Relaxed structures: Al(111) on MgF2(101) (rutile structure)

The metal film is strained to fit the substrate, and the learned potential PET-MAD placed it. DFT then relaxed the substrate's upper half and the film's two nearest planes, with the rest of the film rigid.

The strained film alone (60 Al atoms), relaxed in r2SCAN+rVV10:
60
Lattice="-5.5163 4.6043 0 -11.0326 -9.2085 0 0 0 29.5483" pbc="T T F"
Al -8.953 -5.757 17.04
Al -6.748 -3.905 17.001
Al -9.334 -2.993 17.018
Al -7.11 -1.142 17.031
Al -9.688 -0.228 17.042
Al -4.882 0.693 16.997
Al -7.466 1.61 16.999
Al -5.259 3.459 17.044
Al -11.152 -7.594 17.096
Al -13.719 -6.664 17.058
Al -11.534 -4.841 17.064
Al -14.099 -3.912 17.095
Al -11.9 -2.064 17.061
Al -4.531 -2.066 17.059
Al -2.314 -0.235 17.07
Al -9.576 -7.258 19.4
Al -12.154 -6.343 19.393
Al -14.731 -5.426 19.388
Al -7.366 -5.412 19.37
Al -9.941 -4.495 19.38
Al -12.518 -3.577 19.4
Al -5.179 -3.582 19.375
Al -7.746 -2.659 19.366
Al -10.308 -1.738 19.378
Al -2.955 -1.747 19.377
Al -5.53 -0.813 19.37
Al -8.107 0.109 19.37
Al -0.757 0.098 19.395
Al -3.339 1.019 19.381
Al -5.906 1.937 19.366
Al -10.575 -6.018 21.683
Al -13.149 -5.097 21.683
Al -15.723 -4.176 21.683
Al -8.368 -4.176 21.683
Al -10.943 -3.255 21.683
Al -13.517 -2.334 21.683
Al -6.162 -2.334 21.683
Al -8.736 -1.414 21.683
Al -11.31 -0.493 21.683
Al -3.955 -0.493 21.683
Al -6.529 0.428 21.683
Al -9.104 1.349 21.683
Al -1.749 1.349 21.683
Al -4.323 2.27 21.683
Al -6.897 3.191 21.683
Al -11.188 -7.553 23.987
Al -13.762 -6.632 23.987
Al -8.981 -5.711 23.987
Al -11.555 -4.79 23.987
Al -14.13 -3.869 23.987
Al -6.775 -3.869 23.987
Al -9.349 -2.948 23.987
Al -11.923 -2.028 23.987
Al -4.568 -2.027 23.987
Al -7.142 -1.107 23.987
Al -9.717 -0.186 23.987
Al -2.362 -0.186 23.987
Al -4.936 0.735 23.987
Al -7.51 1.656 23.987
Al -5.304 3.498 23.987

The substrate's slab alone (64 F and 32 Mg atoms), relaxed in r2SCAN+rVV10:
96
Lattice="-5.5163 4.6043 0 -11.0326 -9.2085 0 0 0 29.5483" pbc="T T F"
F -10.035 -5.987 5.502
F -12.792 -5.523 5.5
F -7.276 -5.523 5.5
F -10.035 -1.383 5.502
F -4.519 -1.383 5.502
F -7.276 -0.919 5.5
F -1.76 -0.919 5.5
F -4.519 3.222 5.502
Mg -11.571 -6.774 6.284
Mg -14.328 -4.739 6.286
Mg -8.812 -4.739 6.286
Mg -11.571 -2.17 6.284
Mg -6.055 -2.17 6.284
Mg -8.812 -0.135 6.286
Mg -3.295 -0.135 6.286
Mg -6.055 2.434 6.284
F -10.453 -8.308 6.948
F -10.452 -3.704 6.948
F -4.936 -3.704 6.948
F -13.21 -3.202 6.948
F -7.694 -3.202 6.948
F -4.936 0.9 6.948
F -7.694 1.402 6.948
F -2.177 1.402 6.948
F -11.699 -6 8.078
F -14.456 -5.511 8.079
F -8.939 -5.511 8.079
F -11.699 -1.396 8.078
F -6.182 -1.396 8.078
F -8.939 -0.907 8.079
F -3.423 -0.907 8.079
F -6.182 3.208 8.078
Mg -13.298 -6.935 8.785
Mg -16.056 -4.577 8.784
Mg -10.54 -4.577 8.784
Mg -13.298 -2.331 8.785
Mg -7.782 -2.331 8.785
Mg -10.54 0.027 8.784
Mg -5.024 0.027 8.784
Mg -7.782 2.274 8.785
F -9.373 -7.815 9.56
F -12.131 -3.696 9.56
F -6.615 -3.696 9.56
F -9.373 -3.211 9.56
F -3.857 -3.211 9.56
F -6.615 0.908 9.56
F -1.098 0.908 9.56
F -3.857 1.394 9.56
F -13.373 -5.998 10.561
F -7.857 -5.998 10.561
F -10.615 -5.513 10.561
F -7.857 -1.394 10.561
F -2.34 -1.394 10.561
F -10.615 -0.908 10.561
F -5.098 -0.908 10.561
F -5.098 3.696 10.561
Mg -9.449 -6.878 11.335
Mg -12.206 -4.632 11.334
Mg -6.69 -4.632 11.334
Mg -9.449 -2.274 11.335
Mg -3.933 -2.274 11.335
Mg -6.69 -0.027 11.334
Mg -1.173 -0.027 11.334
Mg -3.933 2.33 11.335
F -11.05 -7.812 12.043
F -13.808 -3.698 12.041
F -8.292 -3.698 12.041
F -11.05 -3.207 12.043
F -5.534 -3.207 12.043
F -8.292 0.906 12.041
F -2.776 0.906 12.041
F -5.534 1.397 12.043
F -9.534 -6.009 13.174
F -12.291 -5.499 13.174
F -6.775 -5.498 13.174
F -9.534 -1.405 13.174
F -4.018 -1.405 13.174
F -6.775 -0.894 13.174
F -1.258 -0.894 13.174
F -4.018 3.2 13.174
Mg -11.174 -7.038 13.835
Mg -13.933 -4.47 13.835
Mg -8.417 -4.47 13.835
Mg -11.174 -2.434 13.835
Mg -5.658 -2.434 13.835
Mg -8.417 0.135 13.835
Mg -2.9 0.135 13.835
Mg -5.658 2.171 13.835
F -9.957 -8.294 14.618
F -9.957 -3.69 14.618
F -4.44 -3.69 14.618
F -12.716 -3.212 14.618
F -7.2 -3.212 14.618
F -4.441 0.914 14.618
F -7.2 1.392 14.618
F -1.684 1.392 14.618

The strained film alone (60 Al atoms), relaxed in r2SCAN+rVV10:
60
Lattice="-5.5163 4.6043 0 -11.0326 -9.2085 0 0 0 29.5483" pbc="T T F"
Al -11.317 -7.783 16.837
Al -9.11 -5.942 16.837
Al -11.685 -5.021 16.837
Al -14.259 -4.1 16.837
Al -6.904 -4.1 16.837
Al -9.478 -3.179 16.837
Al -12.052 -2.258 16.837
Al -4.697 -2.258 16.837
Al -7.272 -1.337 16.837
Al -9.846 -0.417 16.837
Al -2.491 -0.417 16.837
Al -5.065 0.504 16.837
Al -7.639 1.425 16.837
Al -2.859 2.346 16.837
Al -5.433 3.267 16.837
Al -9.737 -7.437 19.177
Al -12.312 -6.516 19.177
Al -14.886 -5.595 19.177
Al -7.531 -5.595 19.177
Al -10.105 -4.674 19.177
Al -12.679 -3.753 19.177
Al -5.324 -3.753 19.177
Al -7.899 -2.832 19.177
Al -10.473 -1.912 19.177
Al -3.118 -1.911 19.177
Al -5.692 -0.991 19.177
Al -8.266 -0.07 19.177
Al -0.911 -0.07 19.177
Al -3.485 0.851 19.177
Al -6.06 1.772 19.177
Al -10.73 -6.196 21.476
Al -13.304 -5.275 21.476
Al -15.878 -4.354 21.476
Al -8.523 -4.354 21.476
Al -11.098 -3.433 21.476
Al -13.672 -2.512 21.476
Al -6.317 -2.512 21.476
Al -8.891 -1.592 21.476
Al -11.465 -0.671 21.476
Al -4.11 -0.671 21.476
Al -6.684 0.25 21.476
Al -9.259 1.171 21.476
Al -1.904 1.171 21.476
Al -4.478 2.092 21.476
Al -7.052 3.013 21.476
Al -11.343 -7.73 23.779
Al -9.136 -5.889 23.779
Al -11.71 -4.968 23.779
Al -14.285 -4.047 23.779
Al -6.93 -4.047 23.779
Al -9.504 -3.126 23.779
Al -12.078 -2.205 23.779
Al -4.723 -2.205 23.779
Al -7.297 -1.285 23.779
Al -9.872 -0.364 23.779
Al -2.517 -0.364 23.779
Al -5.091 0.557 23.779
Al -7.665 1.478 23.779
Al -2.884 2.399 23.779
Al -5.459 3.32 23.779
